Relaxed structures: I4/mmm MoSi2(001) on R-3m Bi4Te3(01-15)

7 cells of MoSi2(001) on 1 of Bi4Te3(01-15), with [110] along [2-1-10]; the film is strained by −1.4% and −1.5% in the plane and +0.8% along its normal. The learned potential PET-MAD placed the film on the substrate, for up to three pairs of terminations. DFT then relaxed up to 6 Å on each side of the interface, with the rest of the substrate held and the rest of the film rigid, and the same atoms of each slab alone.

The interface (28 Bi, 21 Mo, 42 Si and 21 Te atoms), relaxed in r2SCAN+rVV10:
112
Lattice="4.4539 0 0 -2.2269 15.6091 0 0 0 50.4" pbc="T T F"
Bi 2.221 3.151 7.478
Bi 2.229 14.843 7.737
Te 0 10.001 8.194
Te 2.226 5.825 8.519
Te -0.005 2.026 9.172
Bi 0.002 13.611 9.405
Bi 2.23 9.139 9.929
Bi -0.002 4.95 10.663
Bi 2.225 0.429 11.287
Te 2.228 11.59 11.748
Te 0 7.657 12.17
Te 2.227 3.761 12.478
Bi 2.227 14.987 13.048
Bi 0 10.554 13.64
Bi 2.227 6.367 14.122
Bi 0 1.934 14.715
Te 0 13.16 15.285
Te 2.227 9.255 15.639
Te 0 5.35 15.993
Bi 2.227 0.966 16.563
Bi 2.227 12.143 17.155
Bi 0 7.955 17.637
Bi 2.227 3.523 18.229
Te 2.227 14.748 18.8
Te 0 10.843 19.154
Te 2.227 6.938 19.507
Bi 0 2.555 20.078
Bi 0 13.732 20.67
Bi 2.227 9.544 21.152
Bi 0 5.111 21.744
Te 2.227 0.728 22.314
Te 2.227 12.432 22.668
Te 0 8.527 23.022
Bi 2.227 4.144 23.593
Bi 2.227 15.32 24.185
Bi 0 11.132 24.667
Bi 2.227 6.7 25.259
Te 0.022 2.21 25.821
Te 0.002 13.966 26.147
Te 2.223 10.246 26.6
Bi -0.003 6.114 27.236
Bi 2.276 1.217 27.73
Bi 2.232 12.969 28.267
Te 2.386 4.054 28.566
Te 4.433 0.124 29.901
Bi 2.108 7.14 29.946
Bi -0.123 9.186 29.857
Te 0.014 12.373 30.38
Bi 0.227 3.234 30.724
Si 4.295 0.32 32.608
Si 2.129 2.601 32.64
Si -0.148 9.198 32.615
Si -0.187 4.96 32.697
Si 2.066 7.057 32.653
Si 2.057 11.527 32.717
Si -0.142 13.761 32.682
Mo 2.074 0.354 33.918
Mo -0.157 2.585 33.942
Mo 2.075 9.307 33.933
Mo 2.063 4.83 33.96
Mo -0.156 7.081 34.003
Mo -0.162 11.508 33.984
Mo 2.078 13.728 33.951
Si 4.298 0.375 35.215
Si 2.074 2.591 35.21
Si -0.162 4.809 35.232
Si 2.069 7.062 35.241
Si -0.153 9.294 35.234
Si 2.066 11.513 35.247
Si -0.151 13.74 35.238
Si 2.071 0.369 36.536
Si -0.157 2.592 36.534
Si 2.069 4.824 36.542
Si 2.072 9.283 36.548
Si -0.158 11.516 36.545
Si 2.072 13.752 36.546
Si -0.156 7.051 36.551
Mo 4.298 0.366 37.863
Mo 2.071 2.596 37.863
Mo -0.156 4.826 37.863
Mo 2.07 7.056 37.863
Mo -0.156 9.286 37.863
Mo 2.07 11.516 37.863
Mo -0.156 13.746 37.863
Si 2.071 0.366 39.146
Si -0.156 2.596 39.146
Si 2.071 4.826 39.146
Si -0.156 7.056 39.146
Si 2.071 9.286 39.146
Si -0.156 11.515 39.146
Si 2.071 13.745 39.146
Si 4.302 0.366 40.459
Si 2.075 2.596 40.459
Si -0.152 4.826 40.459
Si 2.075 7.056 40.459
Si -0.152 9.286 40.459
Si 2.075 11.516 40.459
Si -0.152 13.746 40.459
Mo 2.074 0.367 41.712
Mo -0.153 2.597 41.712
Mo 2.074 4.827 41.712
Mo -0.153 7.056 41.712
Mo 2.074 9.286 41.712
Mo -0.153 11.516 41.712
Mo 2.074 13.746 41.712
Si 4.304 0.366 42.98
Si 2.077 2.596 42.98
Si -0.15 4.826 42.98
Si 2.077 7.056 42.98
Si -0.15 9.286 42.98
Si 2.077 11.516 42.98
Si -0.15 13.746 42.98

The strained slab of I4/mmm MoSi2(001) alone (21 Mo and 42 Si atoms), relaxed in r2SCAN+rVV10:
63
Lattice="4.4539 0 0 -2.2269 15.6091 0 0 0 24" pbc="T T F"
Si 4.299 0.33 6.86
Si 2.072 2.56 6.86
Si -0.155 4.79 6.86
Si 2.072 7.02 6.86
Si -0.155 9.25 6.86
Si 2.072 11.48 6.86
Si -0.155 13.709 6.86
Mo 2.072 0.33 8.096
Mo -0.155 2.56 8.096
Mo 2.072 4.79 8.096
Mo -0.155 7.02 8.096
Mo 2.072 9.25 8.096
Mo -0.155 11.48 8.096
Mo 2.072 13.709 8.096
Si 4.299 0.33 9.376
Si 2.072 2.56 9.376
Si -0.155 4.79 9.376
Si 2.072 7.02 9.376
Si -0.155 9.25 9.376
Si 2.072 11.48 9.376
Si -0.155 13.709 9.376
Si 2.071 0.33 10.68
Si -0.156 2.559 10.68
Si 2.071 4.789 10.68
Si -0.156 7.019 10.68
Si 2.071 9.249 10.68
Si -0.156 11.479 10.68
Si 2.071 13.709 10.68
Mo 4.298 0.329 12.002
Mo 2.071 2.559 12.002
Mo -0.156 4.789 12.002
Mo 2.071 7.019 12.002
Mo -0.156 9.249 12.002
Mo 2.071 11.479 12.002
Mo -0.156 13.709 12.002
Si 2.072 0.329 13.285
Si -0.155 2.559 13.285
Si 2.072 4.789 13.285
Si -0.155 7.019 13.285
Si 2.072 9.248 13.285
Si -0.155 11.478 13.285
Si 2.072 13.708 13.285
Si 4.303 0.329 14.597
Si 2.076 2.559 14.597
Si -0.151 4.789 14.597
Si 2.076 7.019 14.597
Si -0.151 9.249 14.597
Si 2.076 11.479 14.597
Si -0.151 13.709 14.597
Mo 2.075 0.33 15.85
Mo -0.152 2.56 15.85
Mo 2.075 4.789 15.85
Mo -0.152 7.019 15.85
Mo 2.075 9.249 15.85
Mo -0.152 11.479 15.85
Mo 2.075 13.709 15.85
Si 4.304 0.329 17.119
Si 2.077 2.559 17.119
Si -0.15 4.789 17.119
Si 2.077 7.019 17.119
Si -0.15 9.249 17.119
Si 2.077 11.479 17.119
Si -0.15 13.709 17.119
